Relaxed point defects in Hf2N (P-3m1)

Each is one defect in a periodic cell, named by the atoms that it adds and removes. Nearby atoms may have rearranged, and its site needn't be the most stable one. Unless it was free, the lattice is the bulk crystal's, which may come from another functional.

One N vacancy (Hf36N17), relaxed in r2SCAN:
53
Lattice="-9.6734 0 0 4.8367 -8.3774 0 14.5101 -8.3774 10.3293" pbc="T T T"
N -3.216 -5.571 0
N 3.216 -5.571 0
N -4.837 -2.792 0.015
N -1.621 -2.807 0
N 1.621 -2.807 0
N -6.432 0 0
N -3.241 0 0
Hf -1.619 -6.52 1.246
Hf 1.619 -6.52 1.246
Hf 0 -3.715 1.246
Hf 0 -9.307 1.287
Hf 3.192 -9.327 1.314
Hf 6.482 -9.327 1.314
Hf 4.837 -6.478 1.314
Hf -3.224 -3.724 1.287
Hf 3.224 -3.724 1.287
Hf 1.608 -10.242 3.893
Hf 4.837 -10.236 3.877
Hf 8.066 -10.242 3.893
Hf 0 -7.459 3.872
Hf 3.227 -7.448 3.877
Hf 6.447 -7.448 3.877
Hf -1.623 -4.648 3.872
Hf 1.623 -4.648 3.872
Hf 4.837 -4.649 3.893
N 0 -5.585 5.134
N 3.226 -11.168 5.165
N 6.448 -11.168 5.165
N 9.673 -11.17 5.195
N 1.615 -8.377 5.165
N 4.837 -8.377 5.165
N 8.059 -8.377 5.165
N 3.226 -5.587 5.165
N 6.448 -5.587 5.165
Hf 4.837 -12.106 6.437
Hf 1.608 -6.513 6.437
Hf 8.066 -6.513 6.437
Hf 8.05 -12.107 6.458
Hf 11.297 -12.107 6.458
Hf 3.227 -9.307 6.452
Hf 6.447 -9.307 6.452
Hf 9.673 -9.296 6.458
Hf 4.837 -6.519 6.452
Hf 6.45 -13.031 9.042
Hf 12.897 -13.031 9.042
Hf 4.837 -10.277 9.015
Hf 3.192 -7.428 9.015
Hf 6.482 -7.428 9.015
Hf 9.673 -7.447 9.042
Hf 9.673 -13.04 9.084
Hf 8.054 -10.235 9.084
Hf 11.293 -10.235 9.084
N 14.51 -13.962 10.314
